Relaxed structures from a DFT study of RuO3 adsorbed on Ru(0001) precovered with 5.9 N per nm²

They can include metastable forms and reference structures, such as a clean host or a free molecule. Learned potentials proposed many of the starting structures, and made any amorphous part.

A slab (N6O3Ru65), relaxed in rev-vdW-DF2 with the first 32 atoms held:
74
Lattice="10.8425 0 0 -5.4212 9.3898 0 0 0 22.5" pbc="T T F"
Ru 0 1.565 6
Ru 2.711 1.565 6
Ru 5.421 1.565 6
Ru 8.132 1.565 6
Ru -1.355 3.912 6
Ru 1.355 3.912 6
Ru 4.066 3.912 6
Ru 6.777 3.912 6
Ru -2.711 6.26 6
Ru 0 6.26 6
Ru 2.711 6.26 6
Ru 5.421 6.26 6
Ru -4.066 8.607 6
Ru -1.355 8.607 6
Ru 1.355 8.607 6
Ru 4.066 8.607 6
Ru 1.355 0.783 8.138
Ru 4.066 0.783 8.138
Ru 6.777 0.783 8.138
Ru 9.487 0.783 8.138
Ru 0 3.13 8.138
Ru 2.711 3.13 8.138
Ru 5.421 3.13 8.138
Ru 8.132 3.13 8.138
Ru -1.355 5.477 8.138
Ru 1.355 5.477 8.138
Ru 4.066 5.477 8.138
Ru 6.777 5.477 8.138
Ru -2.711 7.825 8.138
Ru 0 7.825 8.138
Ru 2.711 7.825 8.138
Ru 5.421 7.825 8.138
Ru -1.356 8.621 10.248
Ru -0.002 1.572 10.274
Ru 2.709 1.567 10.287
Ru 5.43 1.564 10.277
Ru 8.145 1.562 10.251
Ru -1.361 3.895 10.281
Ru 1.371 3.902 10.304
Ru 4.055 3.922 10.279
Ru 6.797 3.912 10.272
Ru 2.711 6.246 10.258
Ru -2.711 6.264 10.301
Ru 0.004 6.259 10.255
Ru 5.432 6.252 10.26
Ru -4.065 8.619 10.261
Ru 1.338 8.6 10.292
Ru 4.069 8.598 10.273
Ru 1.3 0.728 12.425
Ru 6.755 0.732 12.39
Ru 9.527 0.709 12.374
Ru 4.095 0.855 12.385
Ru -0.044 3.149 12.432
Ru 5.374 3.113 12.387
Ru 8.153 3.122 12.449
Ru -1.403 5.438 12.374
Ru 1.337 5.469 12.413
Ru 4.063 5.481 12.446
Ru 6.804 5.494 12.437
Ru -2.764 7.83 12.369
Ru 2.687 7.855 12.389
Ru 5.44 7.892 12.376
Ru 2.806 3.143 12.467
Ru -0.011 7.844 12.455
N 8.155 1.415 13.47
N 6.711 3.853 13.503
N -0.092 6.186 13.498
N 2.692 6.339 13.507
N 5.461 6.382 13.507
N -1.437 8.694 13.455
O 1.341 0.528 14.448
O -0.209 3.23 14.439
Ru 1.361 2.335 14.46
O 2.929 3.228 14.489

A slab (N6O3Ru65), relaxed in rev-vdW-DF2 with the first 32 atoms held:
74
Lattice="10.8425 0 0 -5.4212 9.3898 0 0 0 22.5" pbc="T T F"
Ru 0 1.565 6
Ru 2.711 1.565 6
Ru 5.421 1.565 6
Ru 8.132 1.565 6
Ru -1.355 3.912 6
Ru 1.355 3.912 6
Ru 4.066 3.912 6
Ru 6.777 3.912 6
Ru -2.711 6.26 6
Ru 0 6.26 6
Ru 2.711 6.26 6
Ru 5.421 6.26 6
Ru -4.066 8.607 6
Ru -1.355 8.607 6
Ru 1.355 8.607 6
Ru 4.066 8.607 6
Ru 1.355 0.783 8.138
Ru 4.066 0.783 8.138
Ru 6.777 0.783 8.138
Ru 9.487 0.783 8.138
Ru 0 3.13 8.138
Ru 2.711 3.13 8.138
Ru 5.421 3.13 8.138
Ru 8.132 3.13 8.138
Ru -1.355 5.477 8.138
Ru 1.355 5.477 8.138
Ru 4.066 5.477 8.138
Ru 6.777 5.477 8.138
Ru -2.711 7.825 8.138
Ru 0 7.825 8.138
Ru 2.711 7.825 8.138
Ru 5.421 7.825 8.138
Ru 1.357 3.911 10.23
Ru 0.011 1.579 10.287
Ru 2.703 1.583 10.288
Ru 5.436 1.557 10.258
Ru 8.12 1.557 10.258
Ru -1.338 3.911 10.288
Ru 4.047 3.91 10.288
Ru 6.778 3.918 10.306
Ru 0.01 6.246 10.288
Ru 2.704 6.243 10.286
Ru -2.71 6.26 10.257
Ru 5.421 6.257 10.253
Ru -4.063 8.609 10.253
Ru -1.36 8.603 10.306
Ru 1.356 8.622 10.258
Ru 4.073 8.603 10.298
Ru 1.355 0.817 12.382
Ru 4.026 0.782 12.373
Ru 9.528 0.78 12.373
Ru -0.038 3.105 12.421
Ru 2.753 3.106 12.425
Ru 5.402 3.165 12.373
Ru 8.151 3.165 12.373
Ru -1.317 5.456 12.381
Ru 1.358 5.522 12.421
Ru 4.036 5.461 12.382
Ru -0.02 7.791 12.373
Ru 2.733 7.791 12.372
Ru 6.78 0.78 12.484
Ru 6.777 5.428 12.472
Ru -2.667 7.849 12.473
Ru 5.379 7.849 12.469
N 5.299 1.636 13.491
N 8.262 1.637 13.492
N -2.585 6.188 13.522
N 5.307 6.19 13.526
N 1.357 8.459 13.492
N -4.063 8.742 13.526
Ru 1.359 3.911 14.422
O -0.198 3.011 14.461
O 2.915 3.011 14.464
O 1.357 5.709 14.461

A slab (N6O3Ru65), relaxed in rev-vdW-DF2 with the first 32 atoms held:
74
Lattice="10.8425 0 0 -5.4212 9.3898 0 0 0 22.5" pbc="T T F"
Ru 0 1.565 6
Ru 2.711 1.565 6
Ru 5.421 1.565 6
Ru 8.132 1.565 6
Ru -1.355 3.912 6
Ru 1.355 3.912 6
Ru 4.066 3.912 6
Ru 6.777 3.912 6
Ru -2.711 6.26 6
Ru 0 6.26 6
Ru 2.711 6.26 6
Ru 5.421 6.26 6
Ru -4.066 8.607 6
Ru -1.355 8.607 6
Ru 1.355 8.607 6
Ru 4.066 8.607 6
Ru 1.355 0.783 8.138
Ru 4.066 0.783 8.138
Ru 6.777 0.783 8.138
Ru 9.487 0.783 8.138
Ru 0 3.13 8.138
Ru 2.711 3.13 8.138
Ru 5.421 3.13 8.138
Ru 8.132 3.13 8.138
Ru -1.355 5.477 8.138
Ru 1.355 5.477 8.138
Ru 4.066 5.477 8.138
Ru 6.777 5.477 8.138
Ru -2.711 7.825 8.138
Ru 0 7.825 8.138
Ru 2.711 7.825 8.138
Ru 5.421 7.825 8.138
Ru 8.139 1.546 10.249
Ru 5.43 6.247 10.246
Ru -1.359 8.616 10.25
Ru -0.003 1.563 10.282
Ru 2.709 1.567 10.313
Ru 5.425 1.554 10.251
Ru -1.346 3.902 10.27
Ru 1.363 3.914 10.3
Ru 4.054 3.93 10.284
Ru 6.782 3.908 10.286
Ru 2.72 6.249 10.265
Ru -2.71 6.257 10.285
Ru 0.01 6.261 10.252
Ru -4.07 8.616 10.26
Ru 1.335 8.619 10.324
Ru 4.062 8.6 10.278
Ru 1.305 0.722 12.429
Ru 9.527 0.725 12.39
Ru 4.058 0.798 12.425
Ru -0.024 3.152 12.418
Ru 2.752 3.176 12.439
Ru 5.411 3.188 12.37
Ru 8.155 3.199 12.37
Ru -1.423 5.42 12.365
Ru 6.848 5.442 12.396
Ru 1.348 5.471 12.426
Ru 4.104 5.467 12.45
Ru -2.771 7.817 12.364
Ru 2.697 7.859 12.403
Ru 5.444 7.883 12.378
Ru 6.786 0.786 12.474
Ru -0.021 7.827 12.468
N 8.249 1.599 13.463
N 5.396 1.687 13.505
N -0.084 6.165 13.492
N 2.723 6.338 13.504
N 5.551 6.319 13.475
N -1.478 8.59 13.496
O -0.205 3.239 14.435
O 1.321 0.521 14.458
Ru 1.351 2.328 14.457
O 2.909 3.243 14.455

A slab (N6O3Ru65), relaxed in rev-vdW-DF2 with the first 32 atoms held:
74
Lattice="10.8425 0 0 -5.4212 9.3898 0 0 0 22.5" pbc="T T F"
Ru 0 1.565 6
Ru 2.711 1.565 6
Ru 5.421 1.565 6
Ru 8.132 1.565 6
Ru -1.355 3.912 6
Ru 1.355 3.912 6
Ru 4.066 3.912 6
Ru 6.777 3.912 6
Ru -2.711 6.26 6
Ru 0 6.26 6
Ru 2.711 6.26 6
Ru 5.421 6.26 6
Ru -4.066 8.607 6
Ru -1.355 8.607 6
Ru 1.355 8.607 6
Ru 4.066 8.607 6
Ru 1.355 0.783 8.138
Ru 4.066 0.783 8.138
Ru 6.777 0.783 8.138
Ru 9.487 0.783 8.138
Ru 0 3.13 8.138
Ru 2.711 3.13 8.138
Ru 5.421 3.13 8.138
Ru 8.132 3.13 8.138
Ru -1.355 5.477 8.138
Ru 1.355 5.477 8.138
Ru 4.066 5.477 8.138
Ru 6.777 5.477 8.138
Ru -2.711 7.825 8.138
Ru 0 7.825 8.138
Ru 2.711 7.825 8.138
Ru 5.421 7.825 8.138
Ru -1.357 8.588 10.241
Ru 2.715 1.548 10.261
Ru -0.004 1.565 10.272
Ru 5.412 1.569 10.285
Ru 8.139 1.589 10.305
Ru -1.356 3.899 10.264
Ru 1.34 3.925 10.262
Ru 4.094 3.912 10.268
Ru 6.783 3.906 10.258
Ru -2.715 6.247 10.29
Ru 0.01 6.285 10.302
Ru 2.713 6.27 10.261
Ru 5.413 6.264 10.281
Ru -4.056 8.604 10.276
Ru 1.36 8.592 10.285
Ru 4.065 8.602 10.264
Ru 2.694 3.146 12.302
Ru 1.357 0.827 12.366
Ru 4.06 0.846 12.422
Ru 6.799 0.818 12.388
Ru 9.511 0.824 12.385
Ru 0.046 3.112 12.376
Ru 4.09 5.437 12.384
Ru -1.322 5.522 12.396
Ru 1.337 5.466 12.386
Ru 6.73 5.522 12.404
Ru -2.772 7.77 12.387
Ru 5.508 7.811 12.379
Ru 5.347 3.076 12.459
Ru 8.123 3.116 12.489
Ru -0.025 7.829 12.464
Ru 2.739 7.819 12.489
N -1.241 3.957 13.474
N 6.709 3.982 13.512
N 2.727 6.103 13.504
N -1.489 8.555 13.489
N 1.346 8.737 13.531
N 4.243 8.697 13.49
O 4.577 1.938 14.105
O 1.464 1.106 14.335
Ru 2.764 2.349 14.624
O 2.655 3.59 15.752

A slab (N6O3Ru65), relaxed in rev-vdW-DF2 with the first 32 atoms held:
74
Lattice="10.8425 0 0 -5.4212 9.3898 0 0 0 22.5" pbc="T T F"
Ru 0 1.565 6
Ru 2.711 1.565 6
Ru 5.421 1.565 6
Ru 8.132 1.565 6
Ru -1.355 3.912 6
Ru 1.355 3.912 6
Ru 4.066 3.912 6
Ru 6.777 3.912 6
Ru -2.711 6.26 6
Ru 0 6.26 6
Ru 2.711 6.26 6
Ru 5.421 6.26 6
Ru -4.066 8.607 6
Ru -1.355 8.607 6
Ru 1.355 8.607 6
Ru 4.066 8.607 6
Ru 1.355 0.783 8.138
Ru 4.066 0.783 8.138
Ru 6.777 0.783 8.138
Ru 9.487 0.783 8.138
Ru 0 3.13 8.138
Ru 2.711 3.13 8.138
Ru 5.421 3.13 8.138
Ru 8.132 3.13 8.138
Ru -1.355 5.477 8.138
Ru 1.355 5.477 8.138
Ru 4.066 5.477 8.138
Ru 6.777 5.477 8.138
Ru -2.711 7.825 8.138
Ru 0 7.825 8.138
Ru 2.711 7.825 8.138
Ru 5.421 7.825 8.138
Ru 0.024 1.563 10.282
Ru 2.703 1.562 10.289
Ru 5.422 1.555 10.258
Ru 8.124 1.565 10.267
Ru -1.352 3.921 10.285
Ru 1.352 3.898 10.27
Ru 4.053 3.92 10.265
Ru 6.777 3.924 10.299
Ru -2.713 6.248 10.272
Ru -0.013 6.252 10.256
Ru 2.72 6.255 10.271
Ru 5.416 6.252 10.25
Ru -4.068 8.611 10.272
Ru -1.342 8.605 10.29
Ru 1.347 8.63 10.279
Ru 4.07 8.619 10.269
Ru 4.026 0.754 12.389
Ru 9.554 0.763 12.371
Ru -0.04 3.166 12.421
Ru 2.754 3.211 12.425
Ru 5.4 3.174 12.367
Ru 8.148 3.181 12.375
Ru -1.369 5.449 12.435
Ru 1.424 5.443 12.359
Ru 4.005 5.464 12.387
Ru 2.751 7.812 12.374
Ru -2.689 7.878 12.391
Ru 5.375 7.894 12.382
Ru 1.363 0.657 12.474
Ru 6.783 0.805 12.486
Ru 6.749 5.462 12.454
Ru 0.009 7.819 12.458
N 5.287 1.643 13.484
N 8.292 1.649 13.476
N 0.092 6.159 13.483
N -2.716 6.35 13.505
N 5.287 6.331 13.477
N 1.46 8.532 13.532
O -0.183 3.238 14.425
O 2.915 3.276 14.439
O 1.382 0.522 14.493
Ru 1.375 2.33 14.456

A slab (N6O3Ru65), relaxed in rev-vdW-DF2 with the first 32 atoms held:
74
Lattice="10.8425 0 0 -5.4212 9.3898 0 0 0 22.5" pbc="T T F"
Ru 0 1.565 6
Ru 2.711 1.565 6
Ru 5.421 1.565 6
Ru 8.132 1.565 6
Ru -1.355 3.912 6
Ru 1.355 3.912 6
Ru 4.066 3.912 6
Ru 6.777 3.912 6
Ru -2.711 6.26 6
Ru 0 6.26 6
Ru 2.711 6.26 6
Ru 5.421 6.26 6
Ru -4.066 8.607 6
Ru -1.355 8.607 6
Ru 1.355 8.607 6
Ru 4.066 8.607 6
Ru 1.355 0.783 8.138
Ru 4.066 0.783 8.138
Ru 6.777 0.783 8.138
Ru 9.487 0.783 8.138
Ru 0 3.13 8.138
Ru 2.711 3.13 8.138
Ru 5.421 3.13 8.138
Ru 8.132 3.13 8.138
Ru -1.355 5.477 8.138
Ru 1.355 5.477 8.138
Ru 4.066 5.477 8.138
Ru 6.777 5.477 8.138
Ru -2.711 7.825 8.138
Ru 0 7.825 8.138
Ru 2.711 7.825 8.138
Ru 5.421 7.825 8.138
Ru 2.709 1.56 10.233
Ru -0.005 1.558 10.296
Ru 5.399 1.559 10.283
Ru 8.132 1.568 10.252
Ru -1.367 3.935 10.281
Ru 1.363 3.904 10.297
Ru 4.056 3.898 10.27
Ru 6.796 3.925 10.296
Ru -2.708 6.239 10.268
Ru -0.006 6.249 10.268
Ru 2.7 6.252 10.273
Ru 5.431 6.267 10.267
Ru -4.075 8.62 10.271
Ru -1.352 8.607 10.286
Ru 1.364 8.612 10.284
Ru 4.068 8.604 10.252
Ru 4.105 0.719 12.39
Ru 1.339 0.782 12.393
Ru 6.688 0.75 12.373
Ru 0.024 3.103 12.402
Ru 5.448 3.115 12.367
Ru 2.702 3.18 12.437
Ru 1.417 5.47 12.396
Ru 4.039 5.453 12.38
Ru 2.686 7.781 12.371
Ru 5.462 7.838 12.373
Ru -2.749 7.853 12.382
Ru 0.036 7.891 12.389
Ru 9.499 0.771 12.456
Ru 8.118 3.118 12.454
Ru -1.369 5.5 12.506
Ru 6.699 5.464 12.453
N 2.705 1.52 13.466
N 8.009 1.51 13.498
N -1.258 3.821 13.542
N -2.816 6.382 13.531
N 0.169 6.36 13.507
N 4.076 8.502 13.464
O 5.135 5.646 14.034
O 5.348 2.929 14.317
Ru 4.001 4.158 14.568
O 2.874 4.213 15.804
